Trigonal BiPTe3 from first principles

BiPTe3 was modelled from BiAsSe3 (R3m; itself a constructed crystal) by replacing Se by Te, then replacing As by P.

How was it computed?
VASP relaxed the cell in HSE06+D3, with PBE PAW potentials (P, Te_GW, Bi_d), a 450 eV cutoff, Gaussian smearing of 0.02 eV, 25% exact exchange screened at 0.2 1/Å, and energies, forces and stresses corrected to twice the k-points along each axis by r2SCAN's change. That geometry also served for the hybrid HISS+SOC (our DFT code). A copy was also relaxed with r2SCAN+D3(BJ) (our DFT code).

Computing times, on virtual CPUs of a shared AMD EPYC server
Method | k-points | One run
HSE06+D3 (VASP) | 4×4×4 | not given
r2SCAN+D3(BJ) (our DFT code) | 6×6×6 | 40 s on 1 CPU
r2SCAN+rVV10 (VASP) | 6×6×6 | not given
TASK (VASP) | 6×6×6 | not given
HISS+SOC (our DFT code) | 4×4×4 | 2.3 min on 4 CPUs
RPA@r2SCAN (VASP) | n/a | not given
One run is the wall time to compute the 5-atom cell from scratch, at fixed geometry with those k-points, plus any analysis of its bands, orbitals and charges, which differs between methods. Semilocal runs correct the energies, forces and stresses of HSE06+D3 (VASP) for a coarse k-mesh, and a single run's time leaves them out. The RPA's time for a cell covers about twenty starts of its program, on the primitive cell and several k-meshes, which count as one run.

A machine-learned potential finds that this structure, once disturbed, distorts and gains at least 6 meV per atom. The formation energy's elemental references include orthorhombic P. HSE06+D3 (VASP): In tests on layered crystals, this functional mostly had a layer's own lattice within 1%, but put the layers 2 to 3% too far apart. HISS is a doubly range-separated hybrid on PBE, with exact exchange only at middle range. The HSE06+D3 k-mesh is coarse, which can put its gap about 0.05 eV off.

Where are the atoms?
The crystal is trigonal, R3m (No. 160, hexagonal axes), with a = 4.112 Å, c = 30.034 Å. Its sites are P 3a (0, 0, 0.7919); Te 3a (0, 0, 0.6026), 3a (0, 0, 0.4035), 3a (0, 0, 0.1713); Bi 3a (0, 0, 0.9976).

What is known of its stability?
At 0 K, rVV10 in our DFT code finds it unstable, with imaginary vibration at the zone centre (down to 48i cm⁻¹). The RPA's numerical error is about 5 meV per atom in a crystal with a clear gap and 15 in one without, or at times three times that, so it doesn't resolve smaller differences. In RPA@r2SCAN (VASP), at the HSE06+D3 geometry, this crystal's formation energy from the elements is 0.028 eV/atom.

What does the calculation predict?
Method | Band gap (eV) | Formation energy (eV/atom) | Volume per atom (Å³) | Harmonic-mean electron mass (m_e)
HSE06+D3 | 0.58 | n/a | 29.32 | n/a
r2SCAN+D3(BJ) | 0.52 | 0.012 | 30.02 | 0.141
HISS+SOC | 0.25 | n/a | n/a | n/a

In HSE06+D3 the gap is indirect. The machine-learned potential PET-OMAD-S+D3(BJ) disagrees on the volume per atom, giving 26.84 Å³.